Relaxed structures from a DFT study of an O vacancy holding one H in amorphous In-Zn oxide (In:Zn = 1:2)

They can include metastable forms and reference structures, such as a clean host or a free molecule. Learned potentials proposed many of the starting structures, and made any amorphous part.

A periodic cell (HIn24O83Zn48, charge +1), relaxed in r2SCAN:
156
Lattice="12.4378 0 0 0 12.4378 0 0 0 12.4378" pbc="T T T"
O 0.004 2.006 0.06
In 2.283 2.301 0.1
In 12.421 12.226 0.098
O 2.095 0.139 0.209
Zn 4.407 7.67 0.172
In 11.456 8.297 0.18
O 10.313 12.179 0.328
H 4.401 10.905 0.551
O 6.562 0.87 0.727
Zn 8.441 1.634 0.996
O 7.662 10.128 1.031
Zn 10.313 5.43 1.137
O 8.51 4.668 1.424
O 3.761 3.013 1.477
Zn 5.89 2.963 1.481
O 9.891 7.424 1.53
Zn 2.942 11.462 1.5
O 1.609 5.885 1.59
Zn 1.612 7.893 1.575
Zn 6.687 11.632 1.637
Zn 7.063 5.967 1.7
Zn 11.788 2.502 1.839
In 3.691 5.303 1.949
O 4.233 7.454 2.135
O 12.29 8.454 2.101
O 10.063 1.71 2.243
O 5.684 4.814 2.339
O 12.327 11.966 2.256
Zn 10.317 12.207 2.336
O 11.219 4.357 2.414
O 2.132 9.933 2.354
In 8.58 8.978 2.531
O 7.45 2.415 2.628
O 1.162 2.585 2.663
O 7.27 7.431 2.991
Zn 0.238 10.193 2.953
O 3.05 0.303 3.142
In 9.17 3.538 3.146
Zn 11.077 7.416 3.243
O 9.597 10.682 3.184
Zn 1.077 0.643 3.27
In 0.734 4.803 3.28
Zn 3.176 8.673 3.291
O 6.107 12.046 3.388
In 3.233 2.529 3.564
Zn 5.547 7.805 3.688
O 2.836 4.699 3.829
Zn 4.321 11.521 3.914
Zn 6.468 1.466 3.969
O 4.695 9.54 4.189
Zn 6.068 4.633 4.269
O 9.609 8.042 4.303
O 5.174 2.854 4.411
O 12.294 6.473 4.363
O 8.073 4.893 4.48
Zn 8.204 6.831 4.831
O 12.033 9.773 4.78
O 9.915 2.687 4.979
O 5.305 6.381 5.038
O 2.599 7.804 4.954
O 0.523 0.676 5.102
O 0.301 3.968 5.239
Zn 0.701 8.189 5.193
In 9.819 9.969 5.185
Zn 6.635 11.419 5.243
Zn 11.787 2.202 5.309
Zn 3.368 5.972 5.265
Zn 9.158 0.997 5.368
O 7.625 9.826 5.365
O 7.299 0.798 5.632
O 2.89 2.093 5.715
Zn 12.34 11.435 5.792
O 4.62 11.677 5.905
O 10.213 11.973 5.93
Zn 2.539 0.225 5.988
Zn 8.433 3.92 6.1
In 3.747 9.471 6.067
O 2.008 10.776 6.06
Zn 4.714 2.948 6.342
In 11.803 5.577 6.301
In 1.673 3.481 6.798
O 6.316 4.241 6.758
O 3.419 4.735 6.819
O 7.769 7.107 6.785
Zn 6.003 6.193 6.88
O 0.024 7.501 6.896
O 9.998 4.892 7.104
O 12.063 2.34 7.282
In 7.419 9.196 7.32
O 9.768 9.516 7.319
Zn 7.182 1.036 7.639
O 8.427 2.647 7.556
O 2.677 8.564 7.691
O 5.205 9.69 7.736
O 5.105 1.579 7.801
O 12.197 11.496 7.808
O 0.727 5.103 7.97
Zn 11.287 8.503 7.997
O 7.669 11.545 7.982
In 9.889 11.629 8.016
In 4.722 11.889 8.016
In 10.356 3.045 8.246
Zn 8.847 6.149 8.168
In 1.624 10.384 8.162
Zn 1.376 7.037 8.253
O 2.623 12.278 8.344
In 0.396 0.923 8.6
Zn 3.801 5.428 8.618
O 1.87 2.509 8.718
In 6.679 3.619 8.721
O 5.347 6.763 8.655
O 10.354 1.055 9.134
O 10.252 7.157 9.072
Zn 3.736 2.23 9.171
In 4.086 8.399 9.223
O 0.333 9.105 9.272
O 7.491 8.866 9.438
O 4.7 3.944 9.5
Zn 0.898 3.987 9.625
O 7.786 5.181 9.589
O 7.09 1.795 9.652
O 2.643 6.635 9.681
Zn 9.415 8.775 9.734
Zn 7.067 10.821 9.736
O 11.349 3.904 9.941
O 9.991 10.666 9.908
Zn 11.875 10.688 10.129
O 5.289 11.65 10.078
Zn 6.573 7.158 10.231
O 2.872 10.205 10.208
Zn 8.831 1.122 10.347
Zn 11.092 5.9 10.317
O 0.553 12.326 10.399
Zn 2.59 12.241 10.603
O 3.76 1.443 10.981
Zn 1.453 9.108 11.03
O 7.788 12.056 11.039
O 5.138 8.544 11.059
In 5.905 1.047 11.211
O 1.837 3.984 11.309
Zn 4.786 4.36 11.364
O 12.396 6.838 11.442
Zn 4.511 10.38 11.412
Zn 11.048 2.744 11.458
In 8.065 4.408 11.664
O 9.805 5.649 11.733
In 1.91 6.035 11.71
O 9.622 8.778 11.703
O 9.162 2.517 11.766
O 6.253 3.318 11.975
O 12.413 10.077 11.986
In 9.069 10.785 11.995
O 6.997 6.427 12.078
O 3.978 5.732 12.307
Zn 8.679 7.248 12.279
O 2.424 8.063 12.293

A periodic cell (HIn24O83Zn48, charge +1), relaxed in HSE06:
156
Lattice="12.4378 0 0 0 12.4378 0 0 0 12.4378" pbc="T T T"
O 0.012 2.012 0.075
In 2.292 2.302 0.066
In 12.435 12.231 0.1
O 2.096 0.154 0.198
Zn 4.367 7.666 0.172
In 11.466 8.308 0.171
O 10.345 12.141 0.321
H 4.425 10.918 0.555
O 6.552 0.866 0.705
Zn 8.418 1.657 0.986
O 7.684 10.137 1.036
Zn 10.298 5.44 1.167
O 8.502 4.665 1.427
O 3.72 3.012 1.477
Zn 5.875 2.986 1.474
O 9.898 7.436 1.528
Zn 2.919 11.481 1.51
O 1.596 5.872 1.596
Zn 1.614 7.88 1.573
Zn 6.653 11.624 1.614
Zn 7.055 5.966 1.688
Zn 11.781 2.5 1.85
In 3.667 5.303 1.946
O 4.196 7.454 2.143
O 12.289 8.452 2.084
O 10.042 1.698 2.229
O 5.659 4.83 2.326
O 2.135 9.921 2.341
O 12.342 11.968 2.256
Zn 10.329 12.19 2.32
O 11.21 4.35 2.428
In 8.586 8.979 2.526
O 7.433 2.425 2.618
O 1.126 2.59 2.744
Zn 0.244 10.186 2.945
O 7.264 7.444 2.972
O 3.043 0.305 3.149
In 9.162 3.523 3.139
O 9.593 10.674 3.192
Zn 1.071 0.642 3.302
In 0.722 4.799 3.294
Zn 11.086 7.441 3.255
Zn 3.18 8.697 3.316
O 6.096 12.034 3.377
In 3.211 2.54 3.568
Zn 5.537 7.792 3.679
O 2.825 4.704 3.821
Zn 4.319 11.535 3.94
Zn 6.461 1.456 3.953
Zn 6.067 4.625 4.25
O 4.7 9.535 4.216
O 9.597 8.047 4.294
O 5.159 2.848 4.392
O 12.283 6.462 4.372
O 8.072 4.88 4.473
Zn 8.199 6.825 4.821
O 12.034 9.765 4.776
O 9.921 2.672 4.958
O 5.316 6.37 5.037
O 2.602 7.812 4.97
O 0.526 0.669 5.136
Zn 0.701 8.178 5.209
In 9.814 9.962 5.185
Zn 6.638 11.415 5.234
Zn 11.803 2.22 5.328
O 0.317 3.981 5.266
Zn 3.377 5.973 5.256
Zn 9.17 0.984 5.367
O 7.633 9.829 5.39
O 7.309 0.795 5.605
O 2.886 2.107 5.717
Zn 12.33 11.424 5.8
O 4.624 11.673 5.92
O 10.214 11.955 5.937
Zn 2.517 0.238 6.019
Zn 8.453 3.909 6.092
In 3.747 9.479 6.08
O 2.016 10.77 6.072
Zn 4.722 2.94 6.331
In 11.815 5.569 6.315
In 1.69 3.493 6.806
O 6.319 4.224 6.772
O 3.42 4.748 6.824
O 7.773 7.104 6.788
Zn 6.018 6.177 6.881
O 0.022 7.485 6.904
O 10.014 4.886 7.1
O 12.049 2.354 7.301
In 7.427 9.185 7.323
O 9.776 9.513 7.315
O 8.436 2.634 7.549
Zn 7.179 1.036 7.614
O 2.682 8.578 7.7
O 5.203 9.69 7.738
O 5.108 1.562 7.795
O 12.205 11.503 7.817
O 0.74 5.102 7.971
Zn 11.292 8.496 8.002
O 7.686 11.557 7.969
In 9.89 11.618 8.013
In 4.715 11.883 8.019
Zn 8.858 6.137 8.171
In 1.627 10.391 8.162
In 10.344 3.045 8.254
Zn 1.388 7.034 8.252
O 2.633 12.269 8.335
In 0.361 0.93 8.599
Zn 3.822 5.431 8.624
O 1.864 2.491 8.704
In 6.688 3.604 8.721
O 5.36 6.772 8.663
O 10.347 1.05 9.121
O 10.247 7.163 9.082
Zn 3.739 2.232 9.162
In 4.086 8.397 9.214
O 0.339 9.126 9.264
O 7.491 8.884 9.431
O 4.714 3.941 9.499
Zn 0.889 3.968 9.613
O 7.845 5.104 9.578
O 7.08 1.79 9.652
O 2.653 6.638 9.682
Zn 9.411 8.784 9.737
Zn 7.082 10.852 9.713
O 11.345 3.895 9.937
O 9.995 10.667 9.899
Zn 11.878 10.7 10.13
O 5.298 11.661 10.068
O 2.876 10.219 10.209
Zn 8.826 1.123 10.341
Zn 11.084 5.9 10.329
Zn 6.548 7.226 10.259
O 0.545 12.352 10.396
Zn 2.578 12.251 10.585
O 3.766 1.447 10.973
Zn 1.461 9.122 11.025
O 7.802 12.05 11.044
O 5.111 8.546 11.058
In 5.904 1.049 11.201
O 1.824 3.985 11.303
Zn 4.804 4.372 11.361
Zn 4.518 10.392 11.397
Zn 11.053 2.742 11.462
O 12.392 6.837 11.452
In 8.078 4.408 11.655
In 1.901 6.028 11.703
O 9.635 8.788 11.705
O 9.165 2.517 11.758
O 9.816 5.628 11.75
O 6.268 3.335 11.98
O 12.423 10.082 11.98
In 9.075 10.785 11.994
O 7.021 6.436 12.053
O 3.962 5.723 12.31
Zn 8.713 7.237 12.275
O 2.403 8.046 12.282

A periodic cell (In24O84Zn48), relaxed in r2SCAN:
156
Lattice="12.4378 0 0 0 12.4378 0 0 0 12.4378" pbc="T T T"
O 12.432 2.013 0.049
In 2.281 2.3 0.111
In 12.415 12.229 0.097
Zn 4.401 7.727 0.189
In 11.45 8.302 0.179
O 2.081 0.147 0.26
O 10.301 12.195 0.317
O 6.588 0.913 0.725
O 4.651 10.924 0.73
Zn 8.433 1.608 1.008
O 7.693 10.131 1.045
Zn 10.313 5.448 1.14
O 8.521 4.681 1.437
Zn 5.905 2.945 1.46
O 3.768 3.01 1.485
O 9.885 7.432 1.532
Zn 2.979 11.417 1.504
Zn 6.362 11.524 1.468
O 1.607 5.898 1.601
Zn 1.595 7.912 1.597
Zn 7.065 5.974 1.698
Zn 11.777 2.525 1.814
In 3.698 5.311 1.945
O 4.24 7.451 2.144
O 12.268 8.459 2.106
O 10.064 1.718 2.243
O 12.299 11.962 2.242
O 5.69 4.812 2.329
Zn 10.294 12.214 2.327
O 11.222 4.369 2.415
O 2.088 9.941 2.413
In 8.57 9.01 2.55
O 7.458 2.442 2.645
O 1.168 2.603 2.628
O 7.285 7.43 3.001
Zn 0.197 10.201 2.972
Zn 1.045 0.669 3.194
In 9.177 3.543 3.152
Zn 11.064 7.416 3.242
O 9.682 10.657 3.192
O 3.017 0.32 3.346
In 0.735 4.812 3.281
Zn 3.19 8.687 3.275
O 6.16 12.035 3.356
In 3.243 2.553 3.57
Zn 5.556 7.794 3.682
O 2.837 4.713 3.826
Zn 4.395 11.482 3.832
Zn 6.469 1.443 3.935
O 4.715 9.523 4.189
Zn 6.086 4.621 4.252
O 9.614 8.045 4.317
O 5.189 2.852 4.413
O 12.29 6.477 4.366
O 8.084 4.894 4.493
Zn 8.208 6.833 4.829
O 12.051 9.777 4.816
O 2.607 7.811 4.948
O 0.51 0.676 5.046
O 9.925 2.687 4.988
O 5.316 6.367 5.028
O 0.299 3.97 5.241
Zn 0.711 8.187 5.196
In 9.843 9.972 5.2
Zn 6.654 11.434 5.218
Zn 11.795 2.199 5.316
Zn 3.377 5.985 5.262
Zn 9.156 1 5.376
O 7.645 9.839 5.355
O 7.298 0.816 5.632
Zn 2.57 0.216 5.656
O 2.887 2.122 5.712
Zn 12.354 11.456 5.807
O 4.63 11.688 5.875
O 10.226 11.987 5.938
Zn 8.431 3.916 6.113
In 3.75 9.484 6.057
O 2.034 10.815 6.082
Zn 4.723 2.952 6.339
In 11.8 5.58 6.304
In 1.681 3.492 6.801
O 6.326 4.241 6.771
O 3.42 4.754 6.815
O 7.775 7.113 6.781
Zn 6.01 6.191 6.871
O 0.024 7.501 6.897
O 10.006 4.883 7.116
O 12.096 2.307 7.292
In 7.42 9.207 7.307
O 9.783 9.527 7.326
Zn 7.176 1.037 7.644
O 8.432 2.65 7.573
O 2.671 8.569 7.677
O 5.202 9.696 7.71
O 5.097 1.602 7.797
O 12.213 11.508 7.815
O 0.725 5.106 7.97
Zn 11.296 8.512 8.004
O 7.699 11.556 7.962
In 9.908 11.651 8.029
In 4.664 11.927 7.974
In 10.379 3.018 8.244
Zn 8.85 6.152 8.167
In 1.64 10.392 8.175
Zn 1.374 7.044 8.257
O 2.604 12.281 8.483
In 0.523 0.905 8.588
Zn 3.801 5.438 8.615
O 5.341 6.766 8.629
O 1.904 2.55 8.728
In 6.683 3.625 8.738
O 10.255 7.163 9.069
O 10.326 1.064 9.159
Zn 3.758 2.241 9.2
In 4.09 8.408 9.208
O 0.336 9.114 9.274
O 7.49 8.874 9.419
O 4.704 3.966 9.508
Zn 0.901 4 9.637
O 7.774 5.209 9.592
O 7.064 1.793 9.659
O 2.635 6.638 9.682
Zn 9.412 8.79 9.724
Zn 7.062 10.838 9.697
O 11.353 3.91 9.936
O 9.992 10.676 9.914
O 5.286 11.67 10.004
Zn 11.875 10.699 10.134
Zn 6.569 7.148 10.224
O 2.895 10.165 10.211
Zn 11.089 5.905 10.317
Zn 8.802 1.123 10.361
O 0.552 12.33 10.417
Zn 2.614 12.213 10.652
O 3.756 1.45 11.004
O 5.156 8.488 11.029
Zn 1.462 9.119 11.041
O 7.765 12.042 11.034
In 5.888 1.017 11.226
O 1.833 3.994 11.328
Zn 11.036 2.723 11.432
Zn 4.797 4.399 11.369
O 12.394 6.84 11.445
Zn 4.597 10.365 11.381
In 8.072 4.418 11.677
O 9.805 5.662 11.734
In 1.912 6.049 11.72
O 9.629 8.781 11.687
O 9.157 2.523 11.769
O 6.257 3.356 11.967
O 12.415 10.077 11.988
In 9.049 10.788 12.013
O 7.006 6.428 12.09
O 3.976 5.76 12.312
Zn 8.671 7.274 12.286
O 2.413 8.072 12.319

A periodic cell (HIn24O83Zn48, charge -1), relaxed in r2SCAN:
156
Lattice="12.4378 0 0 0 12.4378 0 0 0 12.4378" pbc="T T T"
Zn 4.354 7.685 0.033
O 12.247 2.004 0.11
In 11.605 8.34 0.229
In 12.373 12.219 0.196
In 1.965 2.542 0.478
O 10.293 12.025 0.459
O 1.978 0.428 0.591
O 6.467 0.708 0.709
Zn 8.275 1.5 1.046
O 7.604 10.056 1.035
Zn 10.287 5.511 1.247
Zn 5.809 3.048 1.48
O 8.468 4.744 1.476
Zn 6.104 11.364 1.466
O 3.734 3.112 1.551
O 1.623 5.91 1.633
O 9.954 7.509 1.554
Zn 7.034 6.059 1.676
Zn 3.104 11.725 1.674
Zn 11.608 2.474 1.895
Zn 2.002 8.026 1.937
In 3.664 5.375 1.976
O 4.181 7.629 2.025
O 0.05 8.455 2.111
Zn 4.299 9.658 2.209
O 9.903 1.654 2.264
O 5.649 4.922 2.349
O 11.172 4.334 2.443
O 2.315 10.057 2.436
O 12.247 11.977 2.372
Zn 10.226 12.146 2.45
O 7.336 2.477 2.578
O 1.091 2.627 2.581
In 8.492 8.979 2.579
Zn 0.43 10.211 2.957
In 9.103 3.526 3.148
O 7.167 7.434 3.053
O 3.086 0.474 3.327
Zn 1.095 0.667 3.259
In 0.692 4.852 3.299
Zn 11.168 7.596 3.273
O 6.177 12.119 3.314
O 9.173 10.86 3.406
In 3.254 2.609 3.657
Zn 5.364 7.721 3.733
O 2.808 4.708 3.852
Zn 6.485 1.5 3.993
O 4.827 9.553 4.142
Zn 4.505 11.646 4.07
Zn 6.068 4.66 4.258
O 9.576 8.028 4.256
O 12.195 6.437 4.372
O 5.212 2.895 4.477
O 8.052 4.877 4.521
O 11.855 9.746 4.61
Zn 7.39 11.363 4.573
O 2.5 7.676 4.696
Zn 8.154 6.849 4.838
O 9.997 2.704 4.929
O 0.575 0.613 5.134
O 5.262 6.32 5.096
Zn 0.727 8.301 5.246
O 0.316 3.949 5.261
Zn 3.273 6.009 5.312
In 9.831 9.889 5.27
Zn 11.833 2.177 5.355
O 7.674 9.692 5.353
O 7.346 0.664 5.545
Zn 9.2 1.126 5.646
In 3.488 9.316 5.721
O 2.87 2.205 5.763
Zn 12.269 11.372 5.799
O 3.969 11.563 5.881
Zn 2.398 0.306 5.988
O 1.55 10.234 5.982
O 10.237 11.969 5.986
Zn 8.432 3.898 6.139
In 11.748 5.557 6.27
Zn 4.699 2.983 6.393
O 6.384 4.182 6.844
O 7.76 7.089 6.813
In 1.662 3.517 6.87
O 3.433 4.766 6.874
Zn 6.014 6.143 6.908
O 12.419 7.461 6.877
O 9.98 4.83 7.134
O 12.111 2.257 7.33
In 7.342 9.227 7.308
O 8.563 2.38 7.372
O 9.787 9.481 7.386
O 2.727 8.264 7.451
Zn 7.101 0.906 7.562
O 5.193 9.651 7.596
O 5.071 1.459 7.717
O 12.158 11.462 7.921
In 4.562 11.767 7.88
O 0.659 5.06 8.003
Zn 11.28 8.416 8.046
O 7.748 11.492 7.96
O 2.432 12.233 8.017
In 1.574 10.195 8.058
In 9.934 11.625 8.077
Zn 8.82 6.107 8.197
Zn 1.401 6.923 8.187
In 10.383 2.989 8.275
In 0.566 0.843 8.63
Zn 3.815 5.376 8.699
O 5.441 6.663 8.735
O 1.913 2.531 8.79
In 6.68 3.549 8.787
In 4.11 8.297 8.995
O 10.195 7.118 9.118
Zn 3.772 2.117 9.155
O 10.38 1.071 9.262
O 0.282 9.039 9.292
O 7.513 8.889 9.444
O 4.699 3.859 9.515
O 7.081 1.703 9.585
O 8.023 4.888 9.58
Zn 0.887 3.96 9.711
O 2.618 6.564 9.697
Zn 9.448 8.819 9.732
O 2.861 9.884 9.744
Zn 7.067 10.837 9.686
O 5.292 11.654 9.875
O 11.342 3.89 9.97
O 10.038 10.701 9.977
Zn 11.947 10.709 10.14
Zn 6.542 7.347 10.327
Zn 8.803 1.084 10.365
Zn 11.061 5.88 10.357
O 0.717 12.349 10.521
O 3.839 1.458 10.987
O 5.075 8.601 10.958
Zn 1.528 9.078 10.965
Zn 4.325 10.402 11.015
O 7.767 12.013 11.037
Zn 2.596 12.426 11.131
In 5.908 0.989 11.189
Zn 10.907 2.721 11.438
O 1.775 4.015 11.434
Zn 4.644 4.229 11.402
O 12.368 6.826 11.451
In 8.058 4.393 11.719
O 9.743 8.772 11.695
O 9.047 2.449 11.831
O 9.826 5.588 11.807
In 1.867 6.093 11.794
O 6.224 3.312 11.988
O 7.066 6.484 12.04
O 0.091 10.123 11.983
In 9.008 10.726 12.039
H 3.323 11.131 12.019
O 3.973 5.725 12.302
Zn 8.787 7.257 12.27
O 2.375 8.101 12.361

A periodic cell (HIn24O83Zn48, charge -1), relaxed in HSE06:
156
Lattice="12.4378 0 0 0 12.4378 0 0 0 12.4378" pbc="T T T"
Zn 4.349 7.647 0.013
O 12.242 1.977 0.079
In 11.602 8.361 0.224
In 12.398 12.209 0.204
In 1.92 2.553 0.509
O 10.327 11.993 0.454
O 1.989 0.444 0.604
O 6.475 0.711 0.687
Zn 8.261 1.55 1.024
O 7.621 10.075 1.044
Zn 10.264 5.526 1.252
Zn 5.807 3.08 1.463
O 8.459 4.75 1.495
Zn 6.108 11.385 1.481
O 3.713 3.111 1.551
O 1.608 5.893 1.634
O 9.948 7.537 1.555
Zn 7.012 6.068 1.659
Zn 3.108 11.735 1.696
Zn 11.555 2.503 1.811
Zn 1.993 8.023 1.923
In 3.642 5.367 1.967
O 4.175 7.612 2.019
O 0.041 8.451 2.097
Zn 4.284 9.635 2.205
O 9.879 1.652 2.252
O 5.625 4.936 2.342
O 11.158 4.338 2.432
O 12.255 11.977 2.368
Zn 10.23 12.148 2.435
O 2.311 10.057 2.462
O 7.321 2.499 2.577
O 1.056 2.635 2.567
In 8.487 8.984 2.575
Zn 0.417 10.205 2.942
O 7.167 7.442 3.047
In 9.099 3.519 3.153
Zn 1.085 0.691 3.254
In 0.673 4.84 3.293
Zn 11.154 7.597 3.263
O 6.172 12.117 3.342
O 3.082 0.487 3.353
O 9.172 10.857 3.406
In 3.264 2.611 3.658
Zn 5.363 7.702 3.727
O 2.791 4.692 3.834
Zn 6.495 1.506 3.989
Zn 4.51 11.626 4.094
Zn 6.078 4.649 4.231
O 9.556 8.031 4.245
O 4.791 9.518 4.153
O 12.146 6.405 4.367
O 5.21 2.896 4.481
O 8.052 4.851 4.542
O 11.83 9.728 4.588
Zn 7.43 11.4 4.589
O 2.433 7.635 4.68
Zn 8.158 6.827 4.825
O 10.008 2.703 4.912
O 0.573 0.608 5.13
O 5.263 6.298 5.092
Zn 0.658 8.262 5.231
O 0.339 3.949 5.267
Zn 3.279 5.986 5.29
In 9.823 9.873 5.257
Zn 11.845 2.188 5.363
O 7.684 9.726 5.389
O 7.37 0.702 5.546
In 3.367 9.302 5.63
Zn 9.233 1.135 5.691
O 2.875 2.207 5.759
Zn 12.253 11.374 5.792
O 3.917 11.494 5.89
Zn 2.399 0.315 5.98
O 1.473 10.202 6.005
O 10.242 11.945 5.992
Zn 8.453 3.868 6.169
In 11.766 5.532 6.274
Zn 4.72 2.969 6.397
O 7.762 7.08 6.809
In 1.686 3.513 6.869
O 6.428 4.139 6.898
O 3.453 4.757 6.87
Zn 6.03 6.108 6.897
O 12.42 7.43 6.882
O 9.998 4.837 7.142
O 12.113 2.242 7.338
In 7.361 9.199 7.315
O 8.675 2.322 7.387
O 2.778 8.286 7.416
O 9.806 9.454 7.369
Zn 7.112 0.94 7.566
O 5.057 1.407 7.696
O 5.288 9.703 7.708
O 12.137 11.497 7.948
In 4.543 11.741 7.881
O 0.697 5.05 7.974
O 7.806 11.541 7.975
O 2.419 12.226 8.007
Zn 11.295 8.39 8.059
In 1.576 10.205 8.06
In 9.943 11.545 8.053
Zn 8.841 6.119 8.205
Zn 1.434 6.926 8.155
In 10.436 3.029 8.295
In 0.574 0.85 8.646
Zn 3.813 5.392 8.698
O 5.44 6.663 8.715
O 1.917 2.526 8.783
In 6.644 3.614 8.874
In 4.142 8.317 8.966
Zn 3.779 2.096 9.135
O 10.201 7.133 9.142
O 0.289 9.064 9.277
O 7.536 8.888 9.444
O 10.493 1.254 9.51
O 4.661 3.86 9.516
O 7.048 1.738 9.572
O 8.008 4.931 9.608
Zn 7.043 10.838 9.645
Zn 0.906 3.959 9.714
O 2.61 6.578 9.686
O 2.873 9.873 9.717
Zn 9.457 8.832 9.758
O 5.279 11.673 9.886
O 11.379 3.941 9.976
O 10.054 10.725 9.966
Zn 11.963 10.729 10.145
Zn 8.755 1.105 10.342
Zn 6.541 7.346 10.324
Zn 11.059 5.88 10.393
O 0.74 12.359 10.527
O 5.067 8.585 10.944
O 3.866 1.477 10.978
Zn 1.546 9.076 10.954
Zn 4.33 10.387 11.004
O 7.765 12.007 11.006
Zn 2.613 0.019 11.152
In 5.909 0.974 11.18
Zn 10.921 2.484 11.238
O 1.814 4.008 11.444
Zn 4.548 4.14 11.426
O 12.373 6.845 11.471
In 8.078 4.404 11.742
O 9.748 8.818 11.713
O 9.035 2.47 11.826
O 9.799 5.638 11.822
In 1.858 6.091 11.799
O 6.221 3.349 11.978
O 0.112 10.122 11.976
In 8.997 10.757 12.041
H 3.295 11.117 12
O 7.065 6.518 12.057
O 3.949 5.7 12.303
Zn 8.785 7.295 12.274
O 2.378 8.089 12.356

A periodic cell (HIn24O83Zn48, charge +1), relaxed in r2SCAN:
156
Lattice="12.4378 0 0 0 12.4378 0 0 0 12.4378" pbc="T T T"
O 0.013 1.999 0.115
In 2.252 2.328 0.059
Zn 4.341 7.741 0.239
In 11.425 8.315 0.163
In 12.386 12.249 0.216
O 2.093 0.13 0.313
O 10.172 12.186 0.545
O 5.579 0.847 0.772
H 4.635 0.926 0.977
Zn 8.982 1.432 0.963
O 7.526 10.055 1.054
Zn 10.345 5.462 1.195
Zn 5.937 11.22 1.314
O 3.737 3.035 1.414
Zn 6.01 2.953 1.4
O 8.546 4.625 1.408
O 9.855 7.452 1.526
Zn 3.124 11.363 1.465
O 1.645 5.873 1.587
Zn 1.615 7.868 1.605
Zn 7.137 5.921 1.718
Zn 11.91 2.545 1.92
In 3.732 5.279 1.918
O 12.278 8.446 2.068
O 4.247 7.427 2.174
O 7.619 2.126 2.283
O 5.742 4.737 2.271
O 2.162 9.883 2.344
O 10.293 1.666 2.438
O 11.272 4.379 2.43
O 12.31 11.942 2.36
In 8.542 8.947 2.535
Zn 10.345 12.134 2.613
O 1.224 2.554 2.756
Zn 0.311 10.15 2.949
O 7.248 7.386 2.984
O 3.141 0.277 3.12
In 9.195 3.454 3.097
O 6.104 11.907 3.147
Zn 1.182 0.581 3.308
In 0.79 4.841 3.313
Zn 11.138 7.464 3.304
Zn 3.208 8.665 3.333
O 9.213 10.803 3.395
In 3.296 2.512 3.515
Zn 6.543 1.345 3.719
O 2.918 4.7 3.821
Zn 5.568 7.819 3.752
Zn 4.446 11.557 4.063
Zn 6.078 4.612 4.235
O 5.308 2.759 4.297
O 9.592 7.998 4.282
O 4.715 9.517 4.276
O 8.075 4.848 4.403
O 12.362 6.507 4.388
Zn 7.367 11.273 4.455
O 11.872 9.782 4.678
Zn 8.177 6.803 4.861
O 9.974 2.732 4.952
O 5.376 6.332 5.047
O 2.618 7.774 4.989
O 0.614 0.633 5.183
O 0.335 3.975 5.242
Zn 3.415 5.986 5.263
In 9.815 9.854 5.307
O 7.347 0.595 5.367
Zn 11.836 2.211 5.358
Zn 0.772 8.437 5.383
O 7.641 9.664 5.382
Zn 9.19 1.108 5.555
O 2.953 2.201 5.666
Zn 12.267 11.409 5.821
Zn 8.494 3.901 6.032
O 4.062 11.672 5.962
O 10.186 11.951 5.956
Zn 2.426 0.326 6.062
In 3.637 9.46 6.098
O 1.621 10.308 6.074
Zn 4.776 2.922 6.246
In 11.811 5.607 6.263
O 6.367 4.205 6.734
In 1.75 3.565 6.754
O 7.77 7.114 6.837
O 3.499 4.804 6.853
Zn 6.027 6.168 6.921
O 12.433 7.535 6.944
O 9.999 4.89 7.043
O 8.465 2.378 7.287
O 11.979 2.362 7.325
Zn 7.085 0.87 7.383
In 7.31 9.271 7.366
O 9.759 9.523 7.451
O 5.105 1.543 7.727
O 5.136 9.733 7.736
O 2.662 8.533 7.795
O 0.753 5.132 7.913
O 12.104 11.527 7.884
O 7.662 11.521 8.012
In 4.582 11.88 8.02
Zn 11.279 8.463 8.118
In 9.875 11.677 8.057
Zn 8.867 6.11 8.164
Zn 1.441 6.979 8.212
In 1.508 10.343 8.193
O 2.44 12.276 8.162
In 10.233 3.083 8.296
In 0.396 0.957 8.596
O 1.893 2.557 8.639
In 6.74 3.455 8.632
Zn 3.902 5.447 8.667
O 5.426 6.812 8.731
Zn 3.733 2.305 9.131
O 10.303 1.106 9.195
O 10.161 7.176 9.155
In 4.065 8.438 9.292
O 8.307 4.595 9.416
O 0.23 9.184 9.399
O 4.821 3.937 9.511
O 7.433 9.012 9.5
O 7.082 1.662 9.571
Zn 0.909 4.021 9.561
O 2.676 6.597 9.698
Zn 9.366 8.88 9.729
Zn 7.04 10.987 9.81
O 11.385 3.949 9.908
O 9.866 10.808 10.031
O 5.216 11.685 10.063
Zn 11.782 10.806 10.19
Zn 11.103 5.916 10.331
O 2.832 10.277 10.255
Zn 8.78 1.095 10.371
Zn 6.521 7.425 10.353
O 0.504 12.423 10.463
Zn 2.509 12.217 10.743
O 3.625 1.458 10.898
In 5.789 1.115 11.117
O 5.082 8.621 11.13
Zn 1.406 9.185 11.093
O 1.748 4.005 11.296
O 7.635 12.19 11.314
Zn 11.181 2.757 11.38
Zn 4.982 4.486 11.363
O 12.401 6.881 11.434
In 8.205 4.317 11.604
Zn 4.488 10.477 11.612
In 1.916 6.044 11.7
O 9.578 8.809 11.708
O 9.305 2.456 11.767
O 9.866 5.636 11.779
O 6.35 3.252 11.895
O 7.062 6.318 11.895
O 12.338 10.161 12.046
In 8.945 10.788 12.108
Zn 8.704 7.209 12.246
O 4.018 5.767 12.283
O 2.385 8.075 12.297
